Relaxed structures from a DFT study of Ar on Mo's site at the 1/2⟨111⟩ screw dislocation in Mo (Im-3m)

They can include metastable forms and reference structures, such as a clean host or a free molecule. Learned potentials proposed many of the starting structures, and made any amorphous part.

The defect in the dipole's cell (ArMo692), relaxed in PBEsol with the first 510 atoms held:
693
Lattice="26.8772 -24.396 1.3538 26.8772 24.396 -1.3538 0 0 8.1315" pbc="T T T"
Mo 27.551 21.079 -1.038
Mo 37.763 12.198 -0.619
Mo 14.741 12.197 -0.55
Mo 18.612 9.994 -0.378
Mo 33.944 9.976 -0.445
Mo 18.611 14.401 -0.379
Mo 33.944 14.419 -0.445
Mo 18.619 5.584 -0.28
Mo 22.465 7.778 -0.258
Mo 30.125 7.75 -0.296
Mo 26.304 9.98 -0.275
Mo 22.466 12.197 -0.3
Mo 30.128 12.197 -0.337
Mo 26.304 14.414 -0.275
Mo 22.464 16.616 -0.258
Mo 30.125 16.645 -0.294
Mo 30.104 3.303 -0.164
Mo 26.291 5.543 -0.197
Mo 26.291 18.851 -0.195
Mo 30.104 21.093 -0.162
Mo 18.591 1.157 -0.052
Mo 9.552 3.385 -0.087
Mo 22.445 3.35 -0.132
Mo 44.13 5.527 -0.096
Mo 26.25 1.105 -0.048
Mo 26.25 23.29 -0.046
Mo 40.315 3.336 0.076
Mo 9.573 7.785 0.066
Mo 33.864 -3.379 0.217
Mo 18.54 -3.298 0.217
Mo 37.721 -1.165 0.218
Mo 14.756 -1.093 0.219
Mo 40.31 7.77 0.152
Mo 46.767 -3.369 0.291
Mo 13.46 5.582 0.335
Mo 13.452 9.99 0.295
Mo 36.489 9.981 0.348
Mo 36.489 14.414 0.348
Mo 42.921 -1.168 0.367
Mo 4.481 -1.073 0.375
Mo 50.574 -1.123 0.409
Mo 36.49 5.544 0.408
Mo 14.707 -5.544 0.492
Mo 46.715 1.072 0.525
Mo 8.275 1.167 0.533
Mo 17.328 7.789 0.514
Mo 32.672 7.75 0.537
Mo 17.321 12.197 0.467
Mo 32.672 12.197 0.495
Mo 32.671 16.646 0.538
Mo 37.745 -9.991 0.606
Mo 37.737 -5.582 0.565
Mo 21.183 9.991 0.593
Mo 28.854 9.975 0.601
Mo 25.027 12.197 0.622
Mo 21.183 14.403 0.593
Mo 28.854 14.42 0.602
Mo 10.887 -7.77 0.749
Mo 36.44 1.092 0.681
Mo 13.476 1.164 0.683
Mo 32.656 3.297 0.683
Mo 17.332 3.379 0.684
Mo 28.844 5.531 0.683
Mo 21.181 5.573 0.682
Mo 25.023 7.767 0.661
Mo 25.022 16.627 0.661
Mo 21.18 18.821 0.681
Mo 28.843 18.864 0.685
Mo 41.624 -7.786 0.834
Mo 10.882 -3.336 0.824
Mo 28.804 1.088 0.845
Mo 24.998 3.333 0.777
Mo 42.866 3.307 0.773
Mo 8.274 5.585 0.841
Mo 24.997 21.062 0.779
Mo 24.946 -1.106 0.948
Mo 21.143 1.14 0.86
Mo 42.856 7.758 0.922
Mo 7.066 -5.528 0.996
Mo 41.644 -3.385 0.987
Mo 32.605 -1.158 0.952
Mo 17.288 -1.068 1.019
Mo 45.495 -5.585 1.072
Mo 39.037 1.108 1.125
Mo 12.16 3.405 1.129
Mo 39.036 5.555 1.128
Mo 12.16 7.783 1.13
Mo 39.037 9.986 1.128
Mo 49.321 -3.351 1.222
Mo 7.031 -1.067 1.238
Mo 17.254 -5.528 1.26
Mo 36.428 -3.385 1.264
Mo 45.468 -1.158 1.301
Mo 35.217 7.758 1.334
Mo 16.033 9.992 1.327
Mo 35.216 12.198 1.302
Mo 16.033 14.403 1.326
Mo 35.217 16.638 1.335
Mo 36.449 -7.785 1.418
Mo 13.438 -3.337 1.432
Mo 3.176 1.141 1.397
Mo 49.269 1.088 1.41
Mo 16.046 5.584 1.418
Mo 31.4 9.973 1.448
Mo 31.4 14.422 1.449
Mo 13.434 -12.198 1.52
Mo 13.433 -7.771 1.506
Mo 35.207 3.307 1.482
Mo 31.394 5.524 1.536
Mo 19.9 7.787 1.502
Mo 23.747 9.985 1.53
Mo 19.897 12.197 1.456
Mo 27.58 12.197 1.513
Mo 23.747 14.409 1.53
Mo 19.899 16.607 1.502
Mo 31.394 18.871 1.538
Mo 40.328 -9.991 1.648
Mo 41.633 1.091 1.572
Mo 10.846 1.166 1.581
Mo 45.417 3.297 1.571
Mo 6.988 3.379 1.576
Mo 19.891 3.368 1.649
Mo 23.737 5.558 1.61
Mo 27.576 7.757 1.552
Mo 27.576 16.637 1.553
Mo 23.736 18.836 1.611
Mo 40.336 -5.583 1.687
Mo 31.358 1.073 1.729
Mo 16.045 1.166 1.726
Mo 27.551 3.316 1.671
Mo 27.551 21.079 1.672
Mo 27.5 -23.273 1.845
Mo 9.613 -5.544 1.763
Mo 27.5 -1.123 1.845
Mo 23.697 1.122 1.766
Mo 41.583 5.543 1.848
Mo 44.204 -7.79 1.866
Mo 35.151 -1.167 1.885
Mo 19.838 -1.074 1.882
Mo 10.861 5.582 1.923
Mo 41.585 9.981 1.909
Mo 44.208 -3.379 2.035
Mo 5.78 -3.297 2.04
Mo 40.35 -1.167 2.029
Mo 9.564 -1.092 2.039
Mo 15.989 -3.308 2.129
Mo 37.763 7.77 2.105
Mo 37.763 12.198 2.091
Mo 35.15 -5.585 2.193
Mo 1.927 -1.089 2.201
Mo 48.02 -1.142 2.214
Mo 37.759 3.336 2.178
Mo 14.747 7.785 2.193
Mo 14.741 12.197 2.161
Mo 15.98 -7.759 2.277
Mo 51.823 1.105 2.303
Mo 5.729 1.157 2.31
Mo 14.768 3.384 2.347
Mo 18.612 9.994 2.332
Mo 33.944 9.976 2.265
Mo 18.611 14.401 2.332
Mo 33.944 14.419 2.266
Mo 44.165 1.067 2.373
Mo 33.943 5.527 2.351
Mo 18.619 5.584 2.431
Mo 30.125 7.75 2.415
Mo 26.304 9.98 2.436
Mo 22.466 12.197 2.411
Mo 30.128 12.197 2.373
Mo 26.304 14.414 2.436
Mo 30.125 16.645 2.417
Mo 39.037 -12.198 2.483
Mo 12.16 -9.986 2.483
Mo 39.036 -7.784 2.481
Mo 12.16 -5.555 2.483
Mo 39.037 -3.406 2.482
Mo 12.159 -1.109 2.486
Mo 30.104 3.303 2.546
Mo 26.291 5.543 2.514
Mo 22.465 7.778 2.452
Mo 22.464 16.616 2.452
Mo 26.291 18.851 2.515
Mo 30.104 21.093 2.549
Mo 33.908 1.067 2.592
Mo 9.552 3.385 2.624
Mo 22.445 3.35 2.579
Mo 44.13 5.527 2.615
Mo 26.25 1.105 2.663
Mo 18.591 1.157 2.659
Mo 26.25 23.29 2.665
Mo 42.922 -5.586 2.769
Mo 8.331 -3.307 2.838
Mo 22.392 -1.089 2.766
Mo 30.053 -1.141 2.751
Mo 40.315 3.336 2.786
Mo 9.573 7.785 2.777
Mo 33.864 -3.379 2.928
Mo 18.54 -3.298 2.928
Mo 37.721 -1.165 2.929
Mo 14.756 -1.093 2.93
Mo 40.31 7.77 2.862
Mo 46.767 -3.369 3.001
Mo 13.46 5.582 3.046
Mo 13.452 9.99 3.005
Mo 42.921 -1.168 3.078
Mo 4.481 -1.073 3.086
Mo 50.574 -1.123 3.12
Mo 36.49 5.544 3.118
Mo 36.489 9.981 3.058
Mo 36.489 14.414 3.059
Mo 14.707 -5.544 3.203
Mo 46.715 1.072 3.236
Mo 8.275 1.167 3.243
Mo 17.328 7.789 3.224
Mo 32.672 7.75 3.247
Mo 17.321 12.197 3.178
Mo 32.672 12.197 3.205
Mo 32.671 16.646 3.249
Mo 37.745 -14.406 3.317
Mo 14.708 -9.982 3.263
Mo 37.745 -9.991 3.316
Mo 37.737 -5.582 3.276
Mo 21.183 9.991 3.303
Mo 28.854 9.975 3.312
Mo 25.027 12.197 3.332
Mo 21.183 14.403 3.303
Mo 28.854 14.42 3.313
Mo 36.441 1.092 3.392
Mo 13.476 1.164 3.394
Mo 32.656 3.297 3.394
Mo 17.332 3.379 3.394
Mo 28.844 5.531 3.393
Mo 21.181 5.573 3.393
Mo 25.023 7.767 3.371
Mo 25.022 16.627 3.372
Mo 21.18 18.821 3.392
Mo 28.844 18.864 3.396
Mo 10.887 -7.77 3.459
Mo 41.624 -7.786 3.545
Mo 10.882 -3.336 3.535
Mo 24.998 3.333 3.488
Mo 42.866 3.307 3.483
Mo 24.997 21.062 3.489
Mo 21.143 1.14 3.571
Mo 28.804 1.088 3.556
Mo 8.274 5.585 3.552
Mo 42.856 7.758 3.633
Mo 7.066 -5.528 3.707
Mo 41.644 -3.385 3.697
Mo 32.605 -1.158 3.663
Mo 17.288 -1.068 3.73
Mo 24.946 -1.106 3.658
Mo 45.495 -5.585 3.782
Mo 39.037 1.108 3.835
Mo 12.16 3.405 3.839
Mo 39.036 5.555 3.839
Mo 12.16 7.783 3.84
Mo 39.037 9.986 3.839
Mo 49.321 -3.351 3.932
Mo 7.031 -1.067 3.949
Mo 17.254 -5.528 3.97
Mo 36.429 -3.385 3.975
Mo 45.468 -1.158 4.011
Mo 35.217 7.758 4.045
Mo 16.033 9.992 4.037
Mo 35.216 12.198 4.013
Mo 16.033 14.403 4.036
Mo 35.217 16.638 4.045
Mo 36.449 -7.785 4.129
Mo 13.438 -3.337 4.143
Mo 3.176 1.141 4.108
Mo 49.269 1.088 4.12
Mo 16.046 5.584 4.129
Mo 13.434 -12.198 4.23
Mo 13.433 -7.771 4.217
Mo 35.207 3.307 4.193
Mo 31.394 5.524 4.246
Mo 19.9 7.787 4.213
Mo 23.747 9.985 4.24
Mo 31.4 9.973 4.158
Mo 19.897 12.197 4.166
Mo 27.58 12.197 4.223
Mo 23.747 14.409 4.24
Mo 31.4 14.422 4.159
Mo 19.899 16.607 4.212
Mo 31.394 18.871 4.248
Mo 41.633 1.091 4.283
Mo 10.846 1.166 4.292
Mo 45.417 3.297 4.281
Mo 6.988 3.379 4.286
Mo 23.737 5.558 4.321
Mo 27.576 7.757 4.262
Mo 27.576 16.637 4.264
Mo 23.736 18.836 4.321
Mo 40.328 -9.991 4.359
Mo 40.336 -5.583 4.398
Mo 31.358 1.073 4.439
Mo 16.045 1.166 4.437
Mo 27.551 3.316 4.381
Mo 19.891 3.368 4.359
Mo 27.551 21.079 4.383
Mo 9.613 -5.544 4.473
Mo 23.697 1.122 4.476
Mo 27.5 -23.273 4.556
Mo 44.204 -7.79 4.576
Mo 35.151 -1.167 4.596
Mo 19.838 -1.074 4.593
Mo 27.5 -1.123 4.556
Mo 41.583 5.543 4.558
Mo 10.861 5.582 4.634
Mo 41.585 9.981 4.619
Mo 44.209 -3.379 4.746
Mo 40.351 -1.167 4.739
Mo 9.564 -1.092 4.749
Mo 5.78 -3.298 4.751
Mo 15.989 -3.308 4.839
Mo 37.763 7.77 4.815
Mo 37.763 12.198 4.802
Mo 35.15 -5.585 4.903
Mo 1.927 -1.089 4.911
Mo 48.02 -1.142 4.924
Mo 37.759 3.336 4.889
Mo 14.747 7.785 4.903
Mo 14.741 12.197 4.871
Mo 15.98 -7.759 4.987
Mo 51.823 1.105 5.013
Mo 5.729 1.157 5.021
Mo 18.612 9.994 5.043
Mo 33.944 9.976 4.976
Mo 18.611 14.401 5.042
Mo 33.944 14.419 4.976
Mo 44.165 1.067 5.083
Mo 14.768 3.384 5.058
Mo 33.943 5.527 5.062
Mo 18.619 5.584 5.141
Mo 30.125 7.75 5.125
Mo 26.304 9.98 5.146
Mo 22.466 12.197 5.121
Mo 30.128 12.197 5.084
Mo 26.304 14.414 5.146
Mo 30.125 16.645 5.127
Mo 39.037 -12.198 5.193
Mo 12.16 -9.986 5.193
Mo 39.036 -7.784 5.192
Mo 12.16 -5.555 5.193
Mo 39.037 -3.406 5.193
Mo 12.159 -1.109 5.196
Mo 26.291 5.543 5.224
Mo 22.465 7.778 5.163
Mo 22.464 16.616 5.163
Mo 26.291 18.851 5.226
Mo 33.908 1.067 5.302
Mo 30.104 3.303 5.257
Mo 9.552 3.385 5.334
Mo 22.445 3.35 5.289
Mo 44.13 5.527 5.325
Mo 30.104 21.093 5.259
Mo 26.25 1.105 5.373
Mo 18.591 1.157 5.369
Mo 26.25 23.29 5.375
Mo 42.922 -5.586 5.48
Mo 8.331 -3.307 5.549
Mo 22.392 -1.089 5.476
Mo 30.053 -1.141 5.462
Mo 40.315 3.336 5.497
Mo 9.573 7.785 5.487
Mo 33.864 -3.379 5.638
Mo 18.54 -3.298 5.638
Mo 37.721 -1.164 5.639
Mo 14.756 -1.093 5.64
Mo 40.31 7.77 5.573
Mo 46.767 -3.369 5.712
Mo 13.452 9.99 5.716
Mo 42.921 -1.168 5.788
Mo 4.481 -1.073 5.796
Mo 50.574 -1.123 5.83
Mo 36.49 5.544 5.829
Mo 13.46 5.582 5.756
Mo 36.489 9.981 5.769
Mo 36.489 14.414 5.769
Mo 14.707 -5.544 5.913
Mo 46.715 1.072 5.946
Mo 17.328 7.789 5.935
Mo 17.321 12.197 5.888
Mo 32.672 12.197 5.916
Mo 37.745 -14.406 6.027
Mo 14.708 -9.982 5.973
Mo 37.745 -9.991 6.027
Mo 37.737 -5.582 5.986
Mo 8.275 1.167 5.954
Mo 32.672 7.75 5.958
Mo 21.183 9.991 6.014
Mo 28.854 9.975 6.022
Mo 25.027 12.197 6.043
Mo 21.183 14.403 6.014
Mo 28.854 14.42 6.024
Mo 32.671 16.646 5.96
Mo 36.44 1.092 6.102
Mo 13.476 1.164 6.105
Mo 32.656 3.297 6.104
Mo 17.332 3.379 6.105
Mo 28.844 5.531 6.104
Mo 21.181 5.573 6.103
Mo 25.023 7.767 6.082
Mo 25.022 16.627 6.083
Mo 21.18 18.821 6.103
Mo 28.844 18.864 6.107
Mo 10.887 -7.77 6.17
Mo 10.882 -3.336 6.245
Mo 24.998 3.333 6.198
Mo 42.866 3.307 6.194
Mo 24.997 21.062 6.2
Mo 41.624 -7.786 6.255
Mo 21.143 1.14 6.281
Mo 28.804 1.088 6.266
Mo 8.274 5.585 6.262
Mo 42.856 7.758 6.343
Mo 7.066 -5.528 6.417
Mo 41.644 -3.385 6.408
Mo 32.605 -1.158 6.374
Mo 17.288 -1.068 6.44
Mo 24.946 -1.106 6.369
Mo 45.495 -5.585 6.493
Mo 39.037 1.108 6.546
Mo 39.036 5.555 6.55
Mo 39.037 9.986 6.549
Mo 49.321 -3.351 6.643
Mo 12.16 3.405 6.55
Mo 12.16 7.783 6.551
Mo 17.254 -5.528 6.681
Mo 36.428 -3.385 6.685
Mo 45.468 -1.158 6.722
Mo 7.031 -1.067 6.659
Mo 16.033 9.992 6.748
Mo 35.216 12.198 6.724
Mo 16.033 14.403 6.747
Mo 36.449 -7.785 6.839
Mo 3.176 1.141 6.819
Mo 49.269 1.088 6.83
Mo 16.046 5.584 6.839
Mo 35.217 7.758 6.756
Mo 35.217 16.638 6.756
Mo 13.434 -12.198 6.941
Mo 13.433 -7.771 6.927
Mo 13.438 -3.337 6.854
Mo 35.207 3.307 6.903
Mo 19.9 7.787 6.924
Mo 31.4 9.973 6.869
Mo 19.897 12.197 6.877
Mo 27.58 12.197 6.934
Mo 31.4 14.422 6.87
Mo 19.899 16.607 6.923
Mo 41.633 1.091 6.994
Mo 10.846 1.166 7.003
Mo 45.417 3.297 6.992
Mo 6.988 3.379 6.997
Mo 31.394 5.524 6.957
Mo 23.737 5.558 7.032
Mo 27.576 7.757 6.973
Mo 23.747 9.985 6.951
Mo 23.747 14.409 6.951
Mo 27.576 16.637 6.974
Mo 23.736 18.836 7.032
Mo 31.394 18.871 6.959
Mo 40.328 -9.991 7.069
Mo 40.336 -5.583 7.108
Mo 31.358 1.073 7.149
Mo 16.045 1.166 7.148
Mo 27.551 3.316 7.092
Mo 19.891 3.368 7.07
Mo 9.613 -5.544 7.184
Mo 23.697 1.122 7.187
Mo 27.5 -23.273 7.266
Mo 44.204 -7.79 7.287
Mo 35.152 -1.167 7.306
Mo 19.838 -1.074 7.304
Mo 27.5 -1.123 7.266
Mo 41.583 5.543 7.269
Mo 10.861 5.582 7.345
Mo 41.585 9.981 7.329
Mo 40.351 -1.167 7.449
Mo 44.209 -3.379 7.457
Mo 5.78 -3.297 7.462
Mo 15.989 -3.308 7.55
Mo 9.564 -1.092 7.46
Mo 37.763 7.77 7.526
Mo 35.15 -5.585 7.614
Mo 1.927 -1.089 7.622
Mo 48.02 -1.142 7.634
Mo 37.759 3.336 7.599
Mo 14.747 7.785 7.614
Mo 15.98 -7.759 7.698
Mo 51.823 1.105 7.724
Mo 5.729 1.157 7.732
Mo 44.165 1.067 7.793
Mo 14.768 3.384 7.769
Mo 33.943 5.527 7.772
Mo 39.037 -12.198 7.903
Mo 12.16 -9.986 7.904
Mo 39.036 -7.784 7.902
Mo 12.16 -5.555 7.904
Mo 39.037 -3.406 7.904
Mo 12.159 -1.109 7.907
Mo 33.908 1.067 8.012
Mo 42.922 -5.586 8.191
Mo 22.392 -1.089 8.187
Mo 30.053 -1.141 8.172
Mo 8.33 -3.307 8.26
Mo 37.745 -14.406 8.737
Mo 14.708 -9.982 8.684
Mo 4.431 3.367 0.61
Mo 46.679 5.523 0.72
Mo 28.752 -3.349 1.033
Mo 24.904 -18.857 1.095
Mo 24.871 -14.455 1.141
Mo 24.871 -9.94 1.141
Mo 24.904 -5.539 1.096
Mo 21.092 -3.304 1.065
Mo 32.58 -18.813 1.183
Mo 21.067 -16.649 1.193
Mo 28.726 -16.606 1.167
Mo 21.082 -12.198 1.244
Mo 28.774 -12.197 1.171
Mo 28.725 -7.791 1.168
Mo 21.068 -7.747 1.195
Mo 32.58 -5.583 1.181
Mo 17.251 -14.421 1.345
Mo 32.59 -14.403 1.278
Mo 17.251 -9.976 1.346
Mo 32.589 -9.993 1.277
Mo 36.456 -12.198 1.45
Mo 23.645 -21.081 1.939
Mo 23.644 -3.316 1.941
Mo 27.459 -18.837 2.002
Mo 27.459 -5.559 2.003
Mo 31.307 -3.367 1.963
Mo 23.614 -16.651 2.053
Mo 31.299 -16.607 2.111
Mo 27.461 -14.431 2.067
Mo 23.591 -12.198 2.088
Mo 27.461 -9.965 2.067
Mo 31.298 -7.789 2.11
Mo 23.614 -7.745 2.054
Mo 19.802 -5.524 2.076
Mo 19.797 -14.424 2.163
Mo 31.314 -12.198 2.152
Mo 19.798 -9.973 2.164
Mo 35.165 -14.404 2.286
Mo 15.979 -12.198 2.309
Mo 35.165 -9.993 2.285
Mo 47.969 3.301 2.418
Mo 26.199 -21.065 2.832
Mo 26.198 -3.331 2.834
Mo 22.354 -18.863 2.93
Mo 30.015 -18.82 2.926
Mo 26.175 -16.628 2.95
Mo 30.015 -5.576 2.925
Mo 22.354 -5.534 2.932
Mo 22.342 -14.421 3.008
Mo 30.014 -14.404 3.018
Ar 26.166 -12.197 2.989
Mo 22.343 -9.975 3.01
Mo 30.013 -9.992 3.018
Mo 26.174 -7.769 2.95
Mo 18.523 -16.648 3.072
Mo 33.871 -16.608 3.099
Mo 18.527 -12.198 3.111
Mo 33.872 -12.198 3.147
Mo 33.87 -7.789 3.097
Mo 18.523 -7.75 3.074
Mo 4.43 3.368 3.32
Mo 46.678 5.523 3.429
Mo 28.754 -21.047 3.742
Mo 28.752 -3.349 3.742
Mo 24.907 -18.853 3.805
Mo 24.907 -5.544 3.806
Mo 21.091 -3.303 3.774
Mo 32.579 -18.813 3.892
Mo 21.07 -16.645 3.903
Mo 28.739 -16.628 3.873
Mo 24.879 -14.439 3.896
Mo 28.761 -12.198 3.929
Mo 24.879 -9.958 3.896
Mo 21.07 -7.751 3.905
Mo 28.739 -7.768 3.873
Mo 32.579 -5.583 3.89
Mo 32.585 -14.403 3.988
Mo 21.056 -12.198 3.953
Mo 32.585 -9.993 3.987
Mo 17.252 -14.42 4.055
Mo 17.252 -9.977 4.055
Mo 36.458 -12.199 4.16
Mo 23.645 -21.081 4.648
Mo 23.645 -3.315 4.65
Mo 27.461 -18.841 4.711
Mo 27.461 -5.555 4.712
Mo 31.306 -3.369 4.673
Mo 23.627 -16.627 4.761
Mo 31.301 -16.612 4.821
Mo 27.473 -14.446 4.824
Mo 23.571 -12.197 4.844
Mo 27.472 -9.949 4.824
Mo 23.628 -7.77 4.762
Mo 31.301 -7.784 4.82
Mo 19.801 -5.524 4.785
Mo 19.791 -14.424 4.873
Mo 31.286 -12.198 4.856
Mo 19.792 -9.973 4.874
Mo 35.166 -14.404 4.995
Mo 15.981 -12.198 5.019
Mo 35.166 -9.992 4.994
Mo 47.97 3.303 5.128
Mo 26.199 -21.063 5.543
Mo 26.198 -3.333 5.545
Mo 22.35 -18.87 5.636
Mo 30.018 -18.824 5.639
Mo 30.017 -5.571 5.639
Mo 22.349 -5.526 5.639
Mo 26.177 -16.641 5.663
Mo 22.329 -14.425 5.724
Mo 30.025 -14.414 5.734
Mo 22.329 -9.971 5.725
Mo 30.024 -9.982 5.734
Mo 26.177 -7.755 5.664
Mo 18.525 -16.648 5.783
Mo 33.87 -16.606 5.81
Mo 18.522 -12.198 5.825
Mo 26.169 -12.198 5.753
Mo 33.869 -7.791 5.808
Mo 18.525 -7.75 5.785
Mo 33.882 -12.198 5.855
Mo 4.43 3.369 6.032
Mo 46.678 5.523 6.141
Mo 28.753 -21.048 6.453
Mo 24.901 -18.852 6.512
Mo 24.901 -5.544 6.514
Mo 21.093 -3.305 6.485
Mo 28.752 -3.348 6.453
Mo 32.581 -18.813 6.602
Mo 21.074 -16.649 6.611
Mo 28.735 -16.62 6.584
Mo 24.888 -14.424 6.585
Mo 28.742 -12.198 6.613
Mo 24.888 -9.972 6.585
Mo 28.734 -7.776 6.584
Mo 21.074 -7.747 6.612
Mo 32.58 -5.583 6.601
Mo 32.586 -14.398 6.695
Mo 21.065 -12.198 6.663
Mo 32.586 -9.999 6.695
Mo 17.251 -14.421 6.765
Mo 17.251 -9.976 6.766
Mo 36.456 -12.198 6.87
Mo 23.646 -21.082 7.36
Mo 27.465 -18.836 7.425
Mo 27.465 -5.56 7.426
Mo 31.306 -3.369 7.384
Mo 23.645 -3.314 7.362
Mo 23.619 -16.642 7.474
Mo 31.294 -16.612 7.535
Mo 27.455 -14.419 7.512
Mo 23.606 -12.198 7.53
Mo 27.454 -9.977 7.512
Mo 23.619 -7.754 7.476
Mo 31.294 -7.784 7.534
Mo 19.8 -5.524 7.497
Mo 19.794 -14.418 7.587
Mo 31.303 -12.198 7.572
Mo 19.795 -9.978 7.588
Mo 35.166 -14.405 7.707
Mo 15.982 -12.198 7.73
Mo 35.166 -9.992 7.706
Mo 47.969 3.302 7.84
Mo 26.2 -21.063 8.252
Mo 22.351 -18.868 8.347
Mo 30.019 -18.827 8.35
Mo 30.019 -5.569 8.349
Mo 22.351 -5.529 8.349
Mo 26.199 -3.333 8.254
Mo 26.172 -16.642 8.365
Mo 22.332 -14.43 8.426
Mo 30.026 -14.408 8.436
Mo 26.168 -12.198 8.354
Mo 22.333 -9.966 8.426
Mo 30.026 -9.987 8.436
Mo 26.171 -7.753 8.365
Mo 18.524 -16.647 8.493
Mo 33.869 -16.607 8.519
Mo 18.518 -12.198 8.536
Mo 18.524 -7.751 8.495
Mo 33.869 -7.79 8.517
Mo 33.879 -12.198 8.565
Mo 28.753 -21.047 9.165
